Computed properties of AgCdAlS3 (Cm)

This crystal was derived from CuCdAlS3 (Cm; itself a constructed crystal) by replacing Cu by Ag.

Method
Structure relaxed by HSE06 in our DFT code. Relaxed separately: r2SCAN (our DFT code), r2SCAN+SOC (our DFT code) and the machine-learned potential SevenNet-0.

Computing times, on virtual CPUs of a shared AMD EPYC server
Method | k-points | One run
HSE06 (our DFT code) | 4×3×4 | 81 s on 1 CPU
r2SCAN (our DFT code) | 7×5×7 | 96 s on 1 CPU
r2SCAN+SOC (our DFT code) | 7×5×7 | 2.3 min on 1 CPU
TASK (GPAW) | 7×5×7 | not given
DD-r2SCANH (VASP) | 4×3×4 | not given
SevenNet-0 | n/a | under 1 s on 1 CPU
One run is the wall time to compute the 6-atom cell from scratch, at fixed geometry with those k-points, plus any analysis of its bands, orbitals and charges, which differs between methods. One run of DD-r2SCANH (VASP) leaves out the run for its permittivity. Semilocal runs correct the energies, forces and stresses of HSE06 (our DFT code) for a coarse k-mesh, and a single run's time leaves them out.

The formation energy's elemental references include the S8 molecule. The HSE06 k-mesh is coarse, which can put its gap about 0.05 eV off.

Structure
Monoclinic, Cm (No. 8), with a = 13.323 Å, b = 3.897 Å, c = 5.858 Å, β = 116.0°
Al 2a (0.6585, 0, 0.685)
S 2a (0.1642, 0, 0.468), 2a (0.5048, 0, 0.739), 2a (0.8145, 0, 0.053)
Ag 2a (0.0007, 0, 0.017)
Cd 2a (0.3271, 0, 0.337)

Al has 4 S at 2.20 to 2.34 Å; Cd has 4 S at 2.50 to 2.60 Å; Ag has 4 S at 2.56 to 2.58 Å.

Properties
Property | HSE06 | r2SCAN | r2SCAN+SOC | SevenNet-0
Band gap (eV) | 2.01 | 1.40 | 1.40 | n/a
Formation energy (eV/atom) | −0.835 | −0.865 | −0.864 | −0.700
Volume per atom (Å³) | 22.77 | 22.60 | 22.59 | 23.24
Bulk modulus (GPa) | n/a | n/a | n/a | 55
Harmonic-mean electron mass (m_e) | n/a | 0.213 | 0.213 | n/a
Shear modulus (GPa) | n/a | n/a | n/a | 17
Debye temperature from elasticity (K) | n/a | n/a | n/a | 240
Highest TO phonon at Γ (cm⁻¹) | 477 | 476 | n/a | 436

PBEsol in our DFT code disagrees on the band gap, giving 0.84 eV. The hybrid DD-r2SCANH in the program VASP disagrees on the band gap, giving 2.56 eV.

Stability
At 0 K, HSE06 finds no imaginary vibration at the zone centre.